Relaxed structures: P21/m HfTe3(001) on P63/mmc Nb2AlC(0001)

4 cells of HfTe3(001) on 12 of Nb2AlC(0001), with [100] along [11-20]; the film is strained by +4.9% and +2.4% in the plane and −1.4% along its normal. The learned potential PET-MAD placed the film on the substrate, for up to three pairs of terminations. DFT then relaxed up to 6 Å on each side of the interface, with the rest of the substrate held and the rest of the film rigid, and the same atoms of each slab alone.

The interface (24 Al, 24 C, 16 Hf, 48 Nb and 48 Te atoms), relaxed in r2SCAN+rVV10:
160
Lattice="-6.1932 0 0 0 -16.0904 0 0 0 44.8" pbc="T T F"
Al -6.189 -14.305 7.166
Al -3.092 -14.305 7.166
Al -4.64 -11.623 7.166
Al -1.544 -11.623 7.166
Al -6.189 -8.941 7.166
Al -3.092 -8.941 7.166
Al -4.64 -6.26 7.166
Al -1.544 -6.26 7.166
Al -6.189 -3.578 7.166
Al -3.092 -3.578 7.166
Al -4.64 -0.896 7.166
Al -1.544 -0.896 7.166
Nb -4.646 -15.198 9.382
Nb -1.55 -15.198 9.382
Nb -3.098 -12.517 9.382
Nb -0.001 -12.517 9.382
Nb -4.646 -9.835 9.382
Nb -1.55 -9.835 9.382
Nb -3.098 -7.153 9.382
Nb -0.001 -7.153 9.382
Nb -4.646 -4.472 9.382
Nb -1.55 -4.472 9.382
Nb -3.098 -1.79 9.382
Nb -0.001 -1.79 9.382
C -4.646 -13.408 10.618
C -1.549 -13.408 10.618
C -3.098 -10.727 10.618
C -0.001 -10.727 10.618
C -4.646 -8.045 10.618
C -1.549 -8.045 10.618
C -3.098 -5.363 10.618
C -0.001 -5.363 10.618
C -4.646 -2.682 10.618
C -1.549 -2.682 10.618
C -3.098 0 10.618
C -0.001 0 10.618
Nb -3.097 -14.303 11.871
Nb 0 -14.303 11.871
Nb -4.645 -11.621 11.871
Nb -1.548 -11.621 11.871
Nb -3.097 -8.939 11.871
Nb 0 -8.939 11.871
Nb -4.645 -6.257 11.871
Nb -1.548 -6.257 11.871
Nb -3.097 -3.576 11.871
Nb 0 -3.576 11.871
Nb -4.645 -0.894 11.871
Nb -1.548 -0.894 11.871
Al -4.645 -15.196 14.101
Al -1.548 -15.196 14.101
Al -3.097 -12.515 14.101
Al 0 -12.515 14.101
Al -4.645 -9.833 14.101
Al -1.548 -9.833 14.101
Al -3.097 -7.151 14.101
Al 0 -7.151 14.101
Al -4.645 -4.47 14.101
Al -1.548 -4.47 14.101
Al -3.097 -1.788 14.101
Al 0 -1.788 14.101
Nb -3.094 -14.282 16.346
Nb 0 -14.305 16.331
Nb -4.65 -6.262 16.305
Nb -1.551 -6.265 16.305
Nb -3.098 -3.563 16.342
Nb -0.001 -3.58 16.329
Nb -4.636 -0.906 16.348
Nb -1.557 -0.907 16.347
Nb -4.641 -11.607 16.372
Nb -1.549 -11.606 16.367
Nb -3.1 -8.952 16.364
Nb -0.002 -8.951 16.362
C -3.1 -5.351 17.536
C -4.644 -13.401 17.596
C -1.54 -13.414 17.593
C -0.001 -10.689 17.644
C -4.651 -8.042 17.582
C -1.552 -8.048 17.585
C -0.004 -5.353 17.557
C -4.641 -2.707 17.612
C -1.553 -2.709 17.612
C -3.091 -0.023 17.61
C -0.002 -0.022 17.581
C -3.092 -10.706 17.652
Nb -4.647 -15.211 18.724
Nb -1.539 -15.22 18.749
Nb -6.192 -12.477 18.79
Nb -3.077 -12.478 18.85
Nb -3.101 -7.104 18.791
Nb -0.015 -7.126 18.782
Nb -4.636 -4.513 18.775
Nb -1.564 -4.513 18.777
Nb -0.005 -1.814 18.797
Nb -4.632 -9.783 18.881
Nb -1.559 -9.787 18.873
Nb -3.095 -1.836 18.931
Te -4.649 -11.71 21.1
Te -4.662 -7.636 21.08
Te -4.686 -3.049 21.129
Te -1.545 -11.639 21.168
Te -1.575 -7.494 21.183
Te -1.561 -3.117 21.205
Te -4.606 -15.478 21.445
Te -1.478 -15.485 21.533
Hf -3.222 -5.37 22.55
Hf -3.139 -9.574 22.7
Hf -3.091 -13.486 22.923
Hf -3.121 -1.367 22.95
Te -6.006 -5.415 23.809
Te -6.013 -9.508 23.872
Te -6 -13.46 23.97
Te -6.004 -1.425 24.007
Te -2.978 -7.429 24.706
Te -2.94 -11.418 24.94
Te -2.956 -3.52 24.864
Te -2.932 -15.47 25.03
Hf -5.908 -15.488 26.028
Hf -5.908 -11.465 26.028
Hf -5.908 -7.443 26.028
Hf -5.908 -3.42 26.028
Te -1.137 -13.431 27.652
Te -1.137 -9.409 27.652
Te -1.137 -5.386 27.652
Te -1.137 -1.364 27.652
Te -4.568 -13.536 27.752
Te -4.568 -9.513 27.752
Te -4.568 -5.49 27.752
Te -4.568 -1.468 27.752
Te -2.742 -15.453 31.032
Te -2.742 -11.43 31.032
Te -2.742 -7.407 31.032
Te -2.742 -3.385 31.032
Te -6.173 -15.531 31.147
Te -6.173 -11.508 31.147
Te -6.173 -7.486 31.147
Te -6.173 -3.463 31.147
Hf -1.409 -13.479 32.764
Hf -1.409 -9.456 32.764
Hf -1.409 -5.433 32.764
Hf -1.409 -1.411 32.764
Te -4.445 -13.483 33.818
Te -4.445 -9.461 33.818
Te -4.445 -5.438 33.818
Te -4.445 -1.415 33.818
Te -1.374 -15.487 34.9
Te -1.374 -11.465 34.9
Te -1.374 -7.442 34.9
Te -1.374 -3.42 34.9
Hf -4.407 -15.49 35.949
Hf -4.407 -11.467 35.949
Hf -4.407 -7.445 35.949
Hf -4.407 -3.422 35.949
Te -5.816 -13.492 37.6
Te -5.816 -9.469 37.6
Te -5.816 -5.447 37.6
Te -5.816 -1.424 37.6
Te -3.066 -13.476 37.665
Te -3.066 -9.454 37.665
Te -3.066 -5.431 37.665
Te -3.066 -1.409 37.665

The strained slab of P21/m HfTe3(001) alone (16 Hf and 48 Te atoms), relaxed in r2SCAN+rVV10:
64
Lattice="-6.1932 0 0 0 -16.0904 0 0 0 30.24" pbc="T T F"
Te -4.236 -11.477 6.847
Te -4.235 -7.447 6.847
Te -4.234 -15.498 6.853
Te -1.486 -15.513 6.925
Te -1.488 -11.492 6.935
Te -1.487 -7.475 6.934
Te -1.489 -3.452 6.923
Te -4.237 -3.426 6.857
Hf -2.902 -13.498 8.573
Hf -2.909 -9.475 8.574
Hf -2.901 -5.452 8.574
Hf -2.895 -1.429 8.573
Te -5.927 -13.497 9.621
Te -5.923 -9.474 9.621
Te -5.929 -5.45 9.621
Te -5.929 -1.428 9.621
Te -2.864 -15.506 10.705
Te -2.865 -11.484 10.705
Te -2.865 -7.46 10.706
Te -2.863 -3.438 10.705
Hf -5.898 -15.502 11.755
Hf -5.898 -11.479 11.755
Hf -5.898 -7.457 11.755
Hf -5.898 -3.434 11.755
Te -1.126 -13.445 13.379
Te -1.126 -9.423 13.379
Te -1.126 -5.4 13.379
Te -1.126 -1.377 13.379
Te -4.557 -13.549 13.48
Te -4.557 -9.527 13.48
Te -4.557 -5.504 13.48
Te -4.557 -1.482 13.48
Te -2.731 -15.467 16.76
Te -2.731 -11.444 16.76
Te -2.731 -7.421 16.76
Te -2.731 -3.399 16.76
Te -6.162 -15.544 16.875
Te -6.162 -11.522 16.875
Te -6.162 -7.499 16.875
Te -6.162 -3.477 16.875
Hf -1.399 -13.492 18.491
Hf -1.399 -9.47 18.491
Hf -1.399 -5.447 18.491
Hf -1.399 -1.425 18.491
Te -4.434 -13.497 19.546
Te -4.434 -9.475 19.546
Te -4.434 -5.452 19.546
Te -4.434 -1.429 19.546
Te -1.364 -15.501 20.627
Te -1.364 -11.479 20.627
Te -1.364 -7.456 20.627
Te -1.364 -3.433 20.627
Hf -4.396 -15.504 21.676
Hf -4.396 -11.481 21.676
Hf -4.396 -7.459 21.676
Hf -4.396 -3.436 21.676
Te -5.805 -13.506 23.328
Te -5.805 -9.483 23.328
Te -5.805 -5.461 23.328
Te -5.805 -1.438 23.328
Te -3.056 -13.49 23.393
Te -3.056 -9.468 23.393
Te -3.056 -5.445 23.393
Te -3.056 -1.422 23.393

The interface (24 Al, 24 C, 16 Hf, 48 Nb and 48 Te atoms), relaxed in r2SCAN+rVV10:
160
Lattice="-6.1932 0 0 0 -16.0904 0 0 0 44.8" pbc="T T F"
Nb -6.191 -14.304 7.129
Nb -3.094 -14.304 7.129
Nb -4.642 -11.622 7.129
Nb -1.546 -11.622 7.129
Nb -6.191 -8.94 7.129
Nb -3.094 -8.94 7.129
Nb -4.642 -6.259 7.129
Nb -1.546 -6.259 7.129
Nb -6.191 -3.577 7.129
Nb -3.094 -3.577 7.129
Nb -4.642 -0.895 7.129
Nb -1.546 -0.895 7.129
C -4.642 -13.411 8.3
C -1.546 -13.411 8.3
C -6.19 -10.73 8.3
C -3.094 -10.73 8.3
C -4.642 -8.048 8.3
C -1.546 -8.048 8.3
C -6.19 -5.366 8.3
C -3.094 -5.366 8.3
C -4.642 -2.684 8.3
C -1.546 -2.684 8.3
C -6.19 -0.003 8.3
C -3.094 -0.003 8.3
Nb -4.641 -15.198 9.551
Nb -1.544 -15.198 9.551
Nb -6.189 -12.516 9.551
Nb -3.092 -12.516 9.551
Nb -4.641 -9.834 9.551
Nb -1.544 -9.834 9.551
Nb -6.189 -7.152 9.551
Nb -3.092 -7.152 9.551
Nb -4.641 -4.471 9.551
Nb -1.544 -4.471 9.551
Nb -6.189 -1.789 9.551
Nb -3.092 -1.789 9.551
Al -3.097 -14.303 11.787
Al 0 -14.303 11.787
Al -4.645 -11.621 11.787
Al -1.548 -11.621 11.787
Al -3.097 -8.939 11.787
Al 0 -8.939 11.787
Al -4.645 -6.257 11.787
Al -1.548 -6.257 11.787
Al -3.097 -3.576 11.787
Al 0 -3.576 11.787
Al -4.645 -0.894 11.787
Al -1.548 -0.894 11.787
Nb -4.642 -15.202 14.023
Nb -1.546 -15.2 14.02
Nb -3.096 -12.521 14.006
Nb 0 -12.521 14.006
Nb -4.647 -9.828 14.011
Nb -1.548 -9.828 14.011
Nb -3.097 -7.155 14.02
Nb 0 -7.157 14.023
Nb -4.642 -4.476 14.006
Nb -1.546 -4.477 14.006
Nb -6.188 -1.782 14.011
Nb -3.094 -1.783 14.01
C -3.104 -10.717 15.242
C -0.005 -10.718 15.247
C -4.636 -2.673 15.247
C -1.538 -2.672 15.241
C -0.001 -16.087 15.275
C -4.637 -13.412 15.254
C -1.543 -13.411 15.255
C -4.641 -8.042 15.275
C -1.542 -8.047 15.273
C -3.099 -5.366 15.255
C -0.005 -5.367 15.254
C -3.1 -0.002 15.272
Nb -6.178 -14.289 16.526
Nb -3.082 -14.299 16.526
Nb -4.655 -11.614 16.482
Nb -1.565 -11.606 16.484
Nb -6.18 -8.938 16.543
Nb -3.091 -8.931 16.529
Nb -1.56 -6.255 16.526
Nb -4.657 -6.243 16.527
Nb -6.179 -3.569 16.482
Nb -3.076 -3.56 16.483
Nb -4.655 -0.892 16.544
Nb -1.552 -0.887 16.526
Al -3.133 -12.485 18.606
Al -0.044 -12.434 18.611
Al -1.498 -9.87 18.639
Al -4.595 -4.384 18.611
Al -1.509 -4.444 18.604
Al -3.144 -1.829 18.638
Al -4.593 -15.189 18.681
Al -1.449 -15.174 18.663
Al -4.546 -9.958 18.672
Al -3.196 -7.127 18.669
Al -0.044 -7.148 18.677
Al -0.099 -1.911 18.669
Te -3.661 -11.321 21.137
Te -0.573 -11.109 21.105
Te -0.974 -3.266 21.118
Te -4.064 -3.072 21.122
Te -4.176 -15.281 21.338
Te -1.065 -15.215 21.307
Te -3.576 -7.157 21.32
Te -0.464 -7.245 21.326
Hf -5.578 -13.229 22.884
Hf -5.088 -9.225 22.863
Hf -5.298 -5.182 22.884
Hf -5.745 -1.182 22.866
Te -2.26 -5.163 23.949
Te -2.279 -13.204 23.951
Te -2.216 -9.241 23.951
Te -2.355 -1.198 23.956
Te -5.466 -15.255 24.938
Te -5.341 -11.222 24.947
Te -5.309 -7.207 24.939
Te -5.436 -3.172 24.949
Hf -2.249 -15.244 26.068
Hf -2.249 -11.221 26.068
Hf -2.249 -7.199 26.068
Hf -2.249 -3.176 26.068
Te -3.67 -13.187 27.692
Te -3.67 -9.165 27.692
Te -3.67 -5.142 27.692
Te -3.67 -1.119 27.692
Te -0.908 -13.291 27.793
Te -0.908 -9.269 27.793
Te -0.908 -5.246 27.793
Te -0.908 -1.224 27.793
Te -5.275 -15.208 31.073
Te -5.275 -11.186 31.073
Te -5.275 -7.163 31.073
Te -5.275 -3.141 31.073
Te -2.514 -15.286 31.188
Te -2.514 -11.264 31.188
Te -2.514 -7.241 31.188
Te -2.514 -3.219 31.188
Hf -3.943 -13.234 32.804
Hf -3.943 -9.212 32.804
Hf -3.943 -5.189 32.804
Hf -3.943 -1.166 32.804
Te -0.785 -13.239 33.859
Te -0.785 -9.216 33.859
Te -0.785 -5.194 33.859
Te -0.785 -1.171 33.859
Te -3.908 -15.243 34.94
Te -3.908 -11.22 34.94
Te -3.908 -7.198 34.94
Te -3.908 -3.175 34.94
Hf -0.747 -15.246 35.989
Hf -0.747 -11.223 35.989
Hf -0.747 -7.201 35.989
Hf -0.747 -3.178 35.989
Te -2.156 -13.248 37.641
Te -2.156 -9.225 37.641
Te -2.156 -5.202 37.641
Te -2.156 -1.18 37.641
Te -5.6 -13.232 37.706
Te -5.6 -9.209 37.706
Te -5.6 -5.187 37.706
Te -5.6 -1.164 37.706
